Relaxed crystal structures

Bi2Te3 (Pnma), relaxed in r2SCAN+rVV10:
{"group": "Pnma", "cell": {"a": 13.095, "b": 4.35, "c": 12.323}, "sites": [["Bi", "4c", 0.0191, 0.25, 0.1681], ["Bi", "4c", 0.3538, 0.25, 0.9572], ["Te", "4c", 0.0573, 0.25, 0.639], ["Te", "4c", 0.2156, 0.25, 0.3006], ["Te", "4c", 0.3706, 0.25, 0.547]]}
